Relaxed structures from a DFT study of 4H-SiC (P63mc) with N on 2.08% of the Si sites (1.0×10²¹ cm⁻³); periodic array of neutral dopants, site beside 4 C (hexagonal), at the undoped r2SCAN lattice

They can include metastable forms, forms that only their symmetry keeps from distorting, and reference structures, such as a clean host or a free molecule. Many lattices were held, and may come from another functional.

A doped cell (48 C, 1 N and 47 Si atoms, net moment 1 μB), relaxed in r2SCAN on the undoped crystal's lattice:
96
Lattice="0 0 -10.0772 -9.2335 -5.3309 0 -9.2335 5.3309 0" pbc="T T T"
Si -13.841 -2.664 -10.075
Si -10.718 -2.715 -10.061
Si -9.228 0.008 -10.075
Si -3.083 -0.029 -10.052
Si -10.8 2.675 -10.052
Si -7.71 2.738 -10.061
N -0.257 -0.149 -9.963
C -0.081 -0.047 -8.381
C -10.78 -2.671 -8.187
C -7.699 -2.669 -8.203
C -4.628 -2.672 -8.187
C -15.395 -0.002 -8.203
C -12.313 -0.011 -8.186
C -9.24 -0.002 -8.187
C -6.166 0.004 -8.186
C -3.104 -0.011 -8.174
C -10.795 2.648 -8.174
C -7.703 2.662 -8.187
C -4.622 2.661 -8.187
Si -9.243 -3.578 -7.629
Si -6.165 -3.56 -7.567
Si -13.857 -0.894 -7.562
Si -10.774 -0.896 -7.552
Si -7.703 -0.892 -7.562
Si -1.573 -0.908 -7.567
Si -9.245 1.773 -7.553
Si -6.163 1.779 -7.552
Si -3.087 1.769 -7.553
Si -7.72 4.447 -7.629
Si -4.636 -0.895 -7.548
Si -12.327 1.764 -7.548
C -9.235 -3.578 -5.71
C -6.156 -3.554 -5.675
C -13.851 -0.891 -5.67
C -10.771 -0.901 -5.654
C -7.697 -0.888 -5.67
C -4.62 -0.888 -5.65
C -1.538 -0.888 -5.667
C -12.313 1.773 -5.65
C -9.24 1.775 -5.658
C -6.166 1.784 -5.654
C -3.083 1.773 -5.658
C -7.716 4.454 -5.71
Si -7.698 -2.669 -5.063
Si -15.394 -0.001 -5.063
Si -10.768 -2.686 -5.04
Si -4.622 -2.668 -5.034
Si -12.311 -0.007 -5.033
Si -9.233 -0.004 -5.035
Si -6.162 0.004 -5.033
Si -3.076 0 -5.026
Si 0 0 -5.049
Si -10.772 2.667 -5.026
Si -7.71 2.68 -5.04
Si -4.62 2.668 -5.035
C -9.207 -5.316 -3.157
C -7.694 -2.655 -3.179
C -15.379 -0.005 -3.179
C -13.845 -2.663 -3.148
C -10.758 -2.691 -3.131
C -4.618 -2.666 -3.147
C -12.299 -0.005 -3.145
C -9.229 0.003 -3.148
C -6.154 0.013 -3.145
C -3.059 0.001 -3.126
C -10.762 2.681 -3.126
C -7.709 2.691 -3.131
Si -7.665 -4.425 -2.525
Si -15.385 -1.767 -2.52
Si -12.297 -1.788 -2.517
Si -9.223 -1.778 -2.52
Si -6.159 -1.77 -2.522
Si -3.083 -1.78 -2.507
Si -13.846 0.882 -2.522
Si -10.763 0.895 -2.515
Si -7.697 0.907 -2.517
Si -4.606 0.893 -2.515
Si -1.49 0.854 -2.476
Si -9.239 3.614 -2.476
C -7.522 -4.343 -0.702
C -15.38 -1.767 -0.625
C -12.273 -1.819 -0.622
C -9.22 -1.774 -0.625
C -3.097 -1.788 -0.614
C -6.15 -1.739 -0.627
C -13.815 0.875 -0.627
C -10.754 0.902 -0.621
C -7.711 0.943 -0.622
C -4.596 0.898 -0.621
C -1.425 0.737 -0.515
C -9.308 3.728 -0.515
Si -7.676 -2.659 -0.014
Si -4.628 -2.672 -0.001
Si -15.374 0.013 -0.014
Si -12.283 -0.015 0.001
Si -6.154 0.032 0.001

A doped cell (48 C, 1 N and 47 Si atoms, net moment 1 μB), relaxed in r2SCAN on the undoped crystal's lattice:
96
Lattice="0 0 -10.0772 -9.2335 -5.3309 0 -9.2335 5.3309 0" pbc="T T T"
Si -13.831 -2.673 -10.068
Si -12.305 0.01 -10.07
Si -9.231 0.02 -10.068
Si -6.143 0 -10.07
Si -3.024 -0.034 -10.036
Si -10.775 2.729 -10.036
C -9.061 -5.231 -8.258
C -10.763 -2.664 -8.189
C -4.636 -2.676 -8.188
C -7.687 -2.63 -8.195
C -15.355 -0.011 -8.195
C -12.297 0.009 -8.184
C -6.141 0.008 -8.184
C -9.252 0.054 -8.18
C -4.579 2.623 -8.18
C -7.688 2.673 -8.189
C -2.972 -0.153 -8.084
C -10.852 2.833 -8.084
Si -6.166 -3.56 -7.563
Si -9.219 -3.542 -7.575
Si -16.91 -0.881 -7.575
Si -13.824 -0.905 -7.555
Si -10.769 -0.881 -7.552
Si -7.696 -0.858 -7.555
Si -6.147 1.776 -7.552
Si -4.627 -0.919 -7.538
Si -3.02 1.723 -7.533
Si -12.343 1.783 -7.538
Si -9.251 1.854 -7.533
N -1.82 -1.051 -7.448
C -1.629 -0.941 -5.864
C -9.243 -3.551 -5.683
C -6.169 -3.562 -5.666
C -13.853 -0.902 -5.659
C -10.779 -0.891 -5.657
C -7.708 -0.884 -5.659
C -4.65 -0.904 -5.653
C -12.342 1.755 -5.653
C -9.242 1.782 -5.65
C -6.161 1.773 -5.657
C -3.077 1.767 -5.65
C -7.696 4.433 -5.683
Si -0.032 -0.018 -5.15
Si -3.108 -0.019 -5.07
Si -10.804 2.648 -5.07
Si -10.772 -2.67 -5.035
Si -7.707 -2.668 -5.047
Si -4.637 -2.677 -5.028
Si -15.397 -0.009 -5.047
Si -12.32 -0.013 -5.028
Si -9.243 0.003 -5.032
Si -6.171 -0.001 -5.028
Si -7.699 2.668 -5.035
Si -4.619 2.656 -5.032
C -7.702 -2.662 -3.16
C -15.389 -0.008 -3.16
C -3.07 -0.014 -3.173
C -0.025 -0.015 -3.216
C -10.781 2.679 -3.173
C -10.772 -2.667 -3.147
C -4.625 -2.67 -3.144
C -12.31 0 -3.138
C -9.239 0.008 -3.139
C -6.155 0.001 -3.138
C -7.696 2.666 -3.147
C -4.612 2.657 -3.139
Si -7.703 -4.448 -2.557
Si -12.308 -1.778 -2.511
Si -9.237 -1.773 -2.515
Si -6.161 -1.779 -2.517
Si -3.082 -1.779 -2.524
Si -13.855 0.885 -2.517
Si -10.775 0.908 -2.508
Si -7.694 0.892 -2.511
Si -4.601 0.877 -2.508
Si -1.538 0.88 -2.534
Si -6.154 3.549 -2.515
Si -9.24 3.559 -2.534
C -7.68 -4.434 -0.663
C -10.759 -4.446 -0.629
C -12.301 -1.77 -0.618
C -9.233 -1.763 -0.619
C -6.152 -1.772 -0.625
C -3.08 -1.778 -0.629
C -13.844 0.889 -0.625
C -10.769 0.931 -0.589
C -7.684 0.894 -0.618
C -4.578 0.871 -0.589
C -6.143 3.548 -0.619
C -9.23 3.568 -0.629
Si -9.21 -5.317 -0.004
Si -10.766 -2.666 0.001
Si -7.691 -2.66 -0.007
Si -4.62 -2.668 0
Si -15.382 0 -0.007
Si -7.691 2.671 0.001

A doped cell (48 C, 1 N and 47 Si atoms, net moment 0.9 μB), relaxed in r2SCAN on the undoped crystal's lattice:
96
Lattice="0 0 -10.0772 -9.2335 -5.3309 0 -9.2335 5.3309 0" pbc="T T T"
Si -10.743 -2.683 -10.068
Si -7.724 -2.683 -10.068
Si -4.628 -2.672 -10.075
Si -15.419 -0.017 -10.068
Si -9.233 0.013 -10.075
Si -3.048 -0.017 -10.068
Si -10.772 2.7 -10.068
Si -7.695 2.7 -10.068
Si -4.605 2.659 -10.075
N 0 0 -10.049
C 0 0 -8.33
C -10.774 -2.661 -8.188
C -7.693 -2.661 -8.188
C -4.619 -2.667 -8.186
C -15.385 -0.001 -8.188
C -12.311 0 -8.187
C -9.233 0.003 -8.186
C -6.156 0 -8.187
C -3.082 -0.001 -8.188
C -10.775 2.662 -8.188
C -7.692 2.662 -8.188
C -4.614 2.664 -8.186
Si -9.233 -3.557 -7.603
Si -6.157 -3.555 -7.557
Si -13.849 -0.89 -7.554
Si -10.772 -0.887 -7.554
Si -7.695 -0.887 -7.554
Si -4.618 -0.89 -7.554
Si -1.536 -0.887 -7.603
Si -12.313 1.777 -7.554
Si -9.233 1.778 -7.557
Si -6.154 1.777 -7.554
Si -3.077 1.776 -7.557
Si -7.697 4.444 -7.603
C -9.233 -3.566 -5.693
C -6.156 -3.554 -5.662
C -13.852 -0.887 -5.658
C -10.772 -0.891 -5.658
C -7.695 -0.891 -5.658
C -4.615 -0.887 -5.658
C -1.528 -0.882 -5.693
C -12.309 1.778 -5.658
C -9.233 1.777 -5.662
C -6.158 1.778 -5.658
C -3.078 1.777 -5.662
C -7.705 4.449 -5.693
Si 0 0 -5.059
Si -10.768 -2.673 -5.042
Si -7.699 -2.673 -5.042
Si -4.617 -2.665 -5.035
Si -15.398 0 -5.042
Si -12.311 0 -5.033
Si -9.233 0 -5.035
Si -6.156 0 -5.033
Si -3.069 0 -5.042
Si -10.768 2.673 -5.042
Si -7.699 2.673 -5.042
Si -4.617 2.665 -5.035
C 0 0 -3.17
C -10.764 -2.676 -3.144
C -7.703 -2.676 -3.144
C -4.62 -2.667 -3.148
C -15.402 -0.002 -3.144
C -12.311 0 -3.143
C -9.233 0.004 -3.148
C -6.156 0 -3.143
C -3.065 -0.002 -3.144
C -10.767 2.678 -3.144
C -7.7 2.678 -3.144
C -4.614 2.664 -3.148
Si -7.721 -4.458 -2.501
Si -12.304 -1.784 -2.518
Si -9.233 -1.775 -2.517
Si -6.163 -1.784 -2.518
Si -3.08 -1.778 -2.517
Si -13.859 0.885 -2.518
Si -10.77 0.898 -2.518
Si -7.697 0.898 -2.518
Si -4.607 0.885 -2.518
Si -1.512 0.873 -2.501
Si -9.233 3.585 -2.501
Si -6.154 3.553 -2.517
C -7.778 -4.491 -0.585
C -12.293 -1.793 -0.623
C -9.233 -1.764 -0.622
C -6.174 -1.793 -0.623
C -3.089 -1.784 -0.622
C -1.455 0.84 -0.585
C -13.873 0.88 -0.623
C -10.768 0.913 -0.623
C -7.699 0.913 -0.623
C -4.594 0.88 -0.623
C -6.144 3.547 -0.622
C -9.233 3.651 -0.585
Si -12.311 0 0.001
Si -6.156 0 0.001

A doped cell (48 C, 1 N and 47 Si atoms, net moment 1 μB), relaxed in r2SCAN on the undoped crystal's lattice:
96
Lattice="0 0 -10.0772 -9.2335 -5.3309 0 -9.2335 5.3309 0" pbc="T T T"
Si -7.703 -2.67 -10.074
Si -15.397 -0.005 -10.074
Si -12.311 0.009 -10.074
Si -9.233 0.009 -10.074
Si -6.148 -0.005 -10.074
Si -4.609 2.661 -10.074
C -10.772 -2.652 -8.192
C -7.726 -2.696 -8.186
C -4.628 -2.672 -8.192
C -2.896 -0.105 -8.213
C -0.182 -0.105 -8.213
C -15.432 -0.012 -8.186
C -12.301 0.043 -8.186
C -9.244 0.043 -8.186
C -6.113 -0.012 -8.186
C -4.585 2.635 -8.186
C -7.683 2.659 -8.192
C -10.772 2.876 -8.213
N -1.539 -0.888 -7.896
Si -6.17 -3.562 -7.554
Si -13.85 -0.888 -7.551
Si -10.772 -0.872 -7.554
Si -7.695 -0.888 -7.551
Si -6.141 1.769 -7.554
Si -9.289 -3.598 -7.549
Si -4.551 -0.914 -7.549
Si -3.023 1.733 -7.549
Si -12.301 1.847 -7.549
Si -9.244 1.847 -7.549
Si -7.76 4.417 -7.549
C -9.239 -3.56 -5.662
C -6.157 -3.555 -5.663
C -13.85 -0.888 -5.661
C -10.772 -0.887 -5.663
C -7.695 -0.888 -5.661
C -4.609 -0.89 -5.662
C -12.309 1.785 -5.662
C -9.236 1.785 -5.662
C -6.154 1.776 -5.663
C -3.072 1.771 -5.662
C -7.702 4.441 -5.662
C -1.539 -0.888 -5.477
Si -10.772 -2.666 -5.038
Si -7.699 -2.669 -5.041
Si -4.616 -2.665 -5.038
Si -15.394 -0.002 -5.041
Si -12.31 0.006 -5.041
Si -9.235 0.006 -5.041
Si -6.15 -0.002 -5.041
Si -3.07 -0.005 -5.029
Si -0.008 -0.005 -5.029
Si -10.772 2.675 -5.029
Si -7.695 2.666 -5.038
Si -4.612 2.662 -5.041
C -10.772 -2.661 -3.152
C -4.621 -2.668 -3.152
C -7.691 2.663 -3.152
C -9.223 -5.325 -3.137
C -7.696 -2.666 -3.149
C -15.391 -0.001 -3.149
C -12.311 0.002 -3.149
C -9.233 0.002 -3.149
C -6.154 -0.001 -3.149
C -3.089 0.006 -3.137
C -10.772 2.653 -3.137
C -4.615 2.665 -3.149
Si -10.772 -4.441 -2.532
Si -7.694 -4.442 -2.512
Si -12.311 -1.775 -2.519
Si -9.233 -1.775 -2.519
Si -6.158 -1.778 -2.519
Si -3.079 -1.778 -2.532
Si -13.852 0.887 -2.519
Si -10.772 0.888 -2.512
Si -7.693 0.887 -2.519
Si -4.617 0.889 -2.512
Si -9.232 3.553 -2.532
Si -6.154 3.553 -2.519
C -10.772 -4.434 -0.646
C -7.7 -4.446 -0.612
C -12.31 -1.771 -0.621
C -9.234 -1.771 -0.621
C -6.16 -1.781 -0.621
C -3.085 -1.781 -0.646
C -13.856 0.886 -0.621
C -10.772 0.895 -0.612
C -7.689 0.886 -0.621
C -4.611 0.885 -0.612
C -9.226 3.55 -0.646
C -6.151 3.55 -0.621
Si -10.772 -2.662 -0.006
Si -4.619 -2.667 -0.006
Si -3.057 -0.012 -0.03
Si -0.021 -0.012 -0.03
Si -10.772 2.69 -0.03
Si -7.692 2.664 -0.006
